Relaxed structures: Pnnm NiSb2(101) on P63mc CdS(10-10)

2 cells of NiSb2(101) on 3 of CdS(10-10), with [10-1] along [0001]; the film is strained by +4.9% and −1.1% in the plane and −0.9% along its normal. The learned potential PET-MAD placed the film on the substrate, for up to three pairs of terminations. DFT then relaxed up to 6 Å on each side of the interface, with the rest of the substrate held and the rest of the film rigid, and the same atoms of each slab alone.

The interface (36 Cd, 16 Ni, 36 S and 32 Sb atoms), relaxed in r2SCAN+rVV10:
120
Lattice="0 6.7608 0 -12.4477 0 0 0 0 44.8" pbc="T T F"
S -10.373 4.019 6.636
S -6.224 4.019 6.636
S -2.075 4.019 6.636
Cd -10.37 6.305 7.387
Cd -6.221 6.305 7.387
Cd -2.071 6.305 7.387
Cd -8.298 3.365 7.876
Cd -4.149 3.365 7.876
Cd 0 3.365 7.876
S -12.446 0.775 8.024
S -8.297 0.775 8.024
S -4.147 0.775 8.024
S -8.298 4.176 10.341
S -4.149 4.176 10.341
S 0 4.176 10.341
Cd -8.298 6.713 10.444
Cd -4.149 6.713 10.444
Cd 0 6.713 10.444
S -10.373 0.842 11.568
S -6.224 0.842 11.568
S -2.075 0.842 11.568
Cd -10.373 3.383 11.568
Cd -6.224 3.383 11.568
Cd -2.075 3.383 11.568
Cd -10.373 0.003 13.963
Cd -6.224 0.003 13.963
Cd -2.075 0.003 13.963
S -10.373 4.223 13.963
S -6.224 4.223 13.963
S -2.075 4.223 13.963
S -8.299 0.842 15.161
S -4.149 0.842 15.161
S 0 0.842 15.161
Cd -8.299 3.383 15.161
Cd -4.149 3.383 15.161
Cd 0 3.383 15.161
Cd -8.299 0.003 17.557
Cd -4.149 0.003 17.557
Cd 0 0.003 17.557
S -8.299 4.223 17.557
S -4.149 4.223 17.557
S 0 4.223 17.557
S -10.373 0.842 18.754
S -6.224 0.842 18.754
S -2.075 0.842 18.754
Cd -10.373 3.383 18.754
Cd -6.224 3.383 18.754
Cd -2.075 3.383 18.754
Cd -10.373 0.003 21.15
Cd -6.224 0.003 21.15
Cd -2.075 0.003 21.15
S -10.373 4.223 21.15
S -6.224 4.223 21.15
S -2.075 4.223 21.15
S -4.166 0.822 22.327
Cd -4.14 3.346 22.276
Cd -8.292 3.367 22.316
Cd -0.021 3.366 22.342
S -8.286 0.827 22.37
S -0.005 0.822 22.41
S -4.092 4.201 24.615
S -8.174 4.226 24.709
S -0.116 4.238 24.731
Cd -4.329 6.711 24.698
Cd -8.143 0.011 24.777
Cd -0.096 0.004 24.853
S -10.322 0.96 25.75
Cd -10.344 3.555 25.754
S -2.273 0.924 25.863
Cd -6.125 3.284 25.887
S -6.208 0.741 26.232
Cd -2.132 3.606 26.216
Sb -3.313 1.141 28.235
Sb -4.862 4.482 28.163
Sb -9.729 1.143 28.273
Sb -11.02 4.57 28.318
Ni -5.652 0.161 28.556
Ni -2.615 3.488 28.804
Ni -8.853 3.451 28.868
Ni -11.876 0.093 28.952
Sb -7.903 5.808 29.25
Sb -0.335 2.492 29.281
Sb -1.68 5.817 29.329
Sb -6.567 2.502 29.387
Sb -4.848 0.001 31.049
Sb -9.708 3.404 31.211
Sb -3.481 3.35 31.18
Sb -11.033 0.005 31.283
Ni -5.724 2.348 31.811
Ni -11.96 2.367 31.796
Ni -2.602 5.746 31.756
Ni -8.767 5.757 31.773
Sb -7.973 1.385 32.416
Sb -1.771 1.374 32.42
Sb -0.339 4.75 32.416
Sb -6.517 4.759 32.384
Sb -11.04 2.266 34.179
Sb -4.817 2.266 34.179
Sb -9.688 5.644 34.179
Sb -3.464 5.644 34.179
Ni -8.84 1.236 34.9
Ni -2.616 1.236 34.9
Ni -11.89 4.618 34.9
Ni -5.666 4.618 34.9
Sb -6.565 0.265 35.3
Sb -0.341 0.265 35.3
Sb -7.941 3.644 35.305
Sb -1.717 3.644 35.305
Sb -9.655 0.241 37.212
Sb -3.431 0.241 37.212
Sb -11.07 3.626 37.213
Sb -4.846 3.626 37.213
Ni -8.756 2.58 37.345
Ni -2.532 2.58 37.345
Ni -11.972 5.964 37.34
Ni -5.748 5.964 37.34
Sb -6.591 1.505 38.193
Sb -0.367 1.505 38.193
Sb -7.91 4.882 38.196
Sb -1.687 4.882 38.196

The strained slab of Pnnm NiSb2(101) alone (16 Ni and 32 Sb atoms), relaxed in r2SCAN+rVV10:
48
Lattice="0 6.7608 0 -12.4477 0 0 0 0 23.04" pbc="T T F"
Sb -9.721 2.018 6.582
Sb -3.497 2.018 6.582
Sb -11.055 5.398 6.583
Sb -4.831 5.398 6.583
Ni -11.893 0.944 7.392
Ni -5.67 0.944 7.392
Ni -8.883 4.324 7.391
Ni -2.659 4.324 7.391
Sb -6.57 3.294 7.565
Sb -0.346 3.294 7.565
Sb -7.983 6.674 7.565
Sb -1.759 6.674 7.565
Sb -11.066 0.03 9.491
Sb -4.842 0.03 9.491
Sb -9.712 3.41 9.489
Sb -3.488 3.41 9.49
Ni -11.977 2.425 9.963
Ni -5.753 2.425 9.962
Ni -8.801 5.805 9.963
Ni -2.577 5.805 9.963
Sb -7.978 1.399 10.635
Sb -1.754 1.399 10.635
Sb -6.576 4.779 10.636
Sb -0.352 4.779 10.636
Sb -11.065 2.219 12.385
Sb -4.841 2.219 12.385
Sb -9.712 5.597 12.385
Sb -3.489 5.597 12.385
Ni -8.865 1.189 13.105
Ni -2.641 1.189 13.105
Ni -11.914 4.571 13.106
Ni -5.69 4.571 13.106
Sb -6.59 0.218 13.506
Sb -0.366 0.218 13.506
Sb -7.965 3.596 13.511
Sb -1.741 3.596 13.511
Sb -9.68 0.194 15.418
Sb -3.456 0.194 15.418
Sb -11.095 3.579 15.419
Sb -4.871 3.579 15.419
Ni -11.996 5.916 15.546
Ni -5.773 5.916 15.546
Ni -8.781 2.533 15.551
Ni -2.557 2.533 15.551
Sb -6.615 1.457 16.398
Sb -0.392 1.457 16.398
Sb -7.935 4.834 16.401
Sb -1.711 4.834 16.401
